Relaxed structures: Pm-3m TmTl(111) on I-42d CuPN2(100)

3 cells of TmTl(111) on 2 of CuPN2(100), with [11-2] along [011]; the film is strained by −2.0% and −2.5% in the plane and +2.7% along its normal. The learned potential PET-MAD placed the film on the substrate, for up to three pairs of terminations. DFT then relaxed up to 6 Å on each side of the interface, with the rest of the substrate held and the rest of the film rigid, and the same atoms of each slab alone.

The interface (32 Cu, 64 N, 32 P, 18 Tl and 18 Tm atoms), relaxed in r2SCAN+rVV10:
164
Lattice="4.4501 7.6672 0 -4.45 7.6672 0 0 0 44.8" pbc="T T F"
P 0.564 3.765 6.769
P 0.564 11.432 6.769
N -0.601 2.812 7.393
Cu -0.632 8.522 7.402
Cu 3.818 8.522 7.402
N -0.601 10.479 7.393
N 0.882 5.031 7.807
N -2.887 8.45 7.79
N 1.563 8.45 7.79
N 0.882 12.699 7.807
Cu -1.947 3.93 8.125
Cu -1.947 11.597 8.125
N -1.035 6.768 8.3
N 3.415 6.768 8.3
Cu 0.781 2.259 8.754
Cu 0.781 9.926 8.754
P 0.062 5.788 8.989
P -2.238 7.639 9.014
P 2.212 7.639 9.014
P 0.062 13.455 8.989
N -3.289 6.663 9.868
N 1.161 6.663 9.868
N -0.732 4.751 10.028
N -0.732 12.418 10.028
N -1.463 8.616 10.139
N 2.987 8.616 10.139
N 1.139 2.889 10.516
N 1.139 10.556 10.516
Cu 0.006 0.046 11.181
P -0.001 3.833 11.173
Cu -2.168 5.669 11.198
Cu 2.282 5.669 11.198
Cu 0.006 7.713 11.181
P -2.194 9.585 11.195
P 2.256 9.585 11.195
P -0.001 11.5 11.173
N -1.103 2.889 11.972
N -1.103 10.556 11.972
N 0.736 4.792 12.309
N -2.961 8.626 12.309
N 1.489 8.626 12.309
N 0.736 12.459 12.309
N -1.112 6.709 12.686
N 3.337 6.709 12.686
Cu 0 1.917 13.422
Cu -2.225 3.834 13.422
Cu 2.225 3.834 13.422
P 0 5.75 13.422
P -2.225 7.667 13.422
P 2.225 7.667 13.422
Cu 0 9.584 13.422
P 0 13.418 13.422
N -3.338 6.709 14.158
N 1.112 6.709 14.158
N -0.736 4.792 14.534
N -1.489 8.626 14.534
N 2.961 8.626 14.534
N -0.736 12.459 14.534
N 1.113 2.875 14.911
N 1.112 10.542 14.911
Cu 0 0 15.647
P 0 3.834 15.647
Cu -2.225 5.75 15.647
Cu 2.225 5.75 15.647
Cu 0 7.667 15.647
P -2.225 9.584 15.647
P 2.225 9.584 15.647
P 0 11.501 15.647
N -1.113 2.875 16.383
N -1.113 10.542 16.383
N 0.736 4.792 16.759
N -2.961 8.626 16.759
N 1.489 8.626 16.759
N 0.736 12.459 16.759
N -1.112 6.709 17.136
N 3.337 6.709 17.136
Cu 0 1.917 17.872
Cu -2.225 3.834 17.872
Cu 2.225 3.834 17.872
P 0 5.75 17.872
P -2.225 7.667 17.872
P 2.225 7.667 17.872
Cu 0 9.584 17.872
P 0 13.418 17.872
N -3.338 6.709 18.608
N 1.112 6.709 18.608
N -0.736 4.792 18.984
N -1.489 8.626 18.984
N 2.961 8.626 18.984
N -0.736 12.459 18.984
N 1.134 2.874 19.354
N 1.117 10.567 19.351
P 0.005 3.815 20.096
Cu -2.299 5.677 20.067
Cu 2.179 5.73 20.077
Cu -4.392 7.728 20.064
Cu 0.033 7.699 20.079
P -2.207 9.585 20.107
P 2.226 9.611 20.096
P 0.011 11.528 20.117
N -1.093 2.863 20.843
N -1.099 10.543 20.86
N -2.93 8.655 21.239
N 1.452 8.706 21.223
N 0.703 12.474 21.23
N 0.759 4.718 21.256
N -1.151 6.634 21.431
N 3.329 6.785 21.42
P -2.213 7.58 22.237
P 2.2 7.64 22.239
P -0.028 5.75 22.276
P -0.108 13.441 22.282
Cu 0.015 9.863 22.434
Cu -0.209 2.166 22.467
Cu -2.222 11.503 22.615
N 1.063 6.748 22.937
N -3.414 6.76 23.033
N -0.899 12.73 23.439
Cu -1.996 3.848 23.524
N -1.399 8.267 23.5
N 2.911 8.409 23.502
N -0.661 5.129 23.624
N 1.009 2.35 23.994
N 1.11 10.328 23.986
P -1.844 9.736 24.141
P 1.86 9.053 24.723
Tm 0.175 0.435 24.794
Cu -2.627 5.849 24.78
Tm 0.003 6.859 24.931
Cu 0.602 4.019 24.983
Tm -0.26 11.624 25.091
Tl -1.554 4.113 26.583
Tl 2.63 6.108 26.72
Tl -1.513 8.816 26.985
Tm 1.726 8.924 27.394
Tm 1.206 3.618 27.739
Tm -3.24 6.412 27.694
Tl -0.124 6.387 28.696
Tl -0.127 11.365 28.676
Tl -0.193 1.196 29.002
Tm -1.682 3.83 29.921
Tm 2.803 6.29 30.028
Tm -1.53 8.898 30.082
Tl 1.361 3.778 31.062
Tl -3.089 6.334 31.062
Tl 1.361 8.889 31.062
Tm -0.122 1.222 32.162
Tm -0.122 6.334 32.162
Tm -0.122 11.445 32.162
Tl -1.611 3.78 33.349
Tl 2.839 6.335 33.349
Tl -1.611 8.891 33.349
Tm 1.35 3.779 34.44
Tm -3.1 6.335 34.44
Tm 1.35 8.891 34.44
Tl -0.138 1.224 35.819
Tl -0.138 6.336 35.819
Tl -0.138 11.447 35.819
Tm -1.624 3.781 36.795
Tm 2.826 6.337 36.795
Tm -1.623 8.892 36.795
Tl 1.339 3.781 37.77
Tl -3.111 6.337 37.77
Tl 1.339 8.892 37.77

The strained slab of Pm-3m TmTl(111) alone (18 Tl and 18 Tm atoms), relaxed in r2SCAN+rVV10:
36
Lattice="4.4501 7.6672 0 -4.45 7.6672 0 0 0 25.6" pbc="T T F"
Tm -0.075 1.281 6.919
Tm -0.075 6.393 6.919
Tm -0.075 11.504 6.919
Tl -1.571 3.837 7.402
Tl 2.879 6.393 7.402
Tl -1.571 8.949 7.402
Tm 1.399 3.837 8.798
Tm -3.051 6.393 8.798
Tm 1.399 8.949 8.798
Tl -0.116 1.282 10.03
Tl -0.116 6.394 10.03
Tl -0.116 11.505 10.03
Tm -1.604 3.838 11.093
Tm 2.846 6.394 11.093
Tm -1.604 8.95 11.093
Tl 1.329 3.839 12.215
Tl -3.121 6.395 12.215
Tl 1.329 8.951 12.215
Tm -0.154 1.284 13.315
Tm -0.154 6.395 13.315
Tm -0.154 11.506 13.315
Tl -1.643 3.841 14.502
Tl 2.807 6.397 14.502
Tl -1.643 8.952 14.502
Tm 1.318 3.84 15.593
Tm -3.132 6.396 15.593
Tm 1.318 8.952 15.593
Tl -0.17 1.286 16.972
Tl -0.17 6.397 16.972
Tl -0.17 11.509 16.972
Tm -1.656 3.842 17.948
Tm 2.794 6.398 17.948
Tm -1.656 8.954 17.948
Tl 1.307 3.842 18.923
Tl -3.143 6.398 18.923
Tl 1.307 8.953 18.923
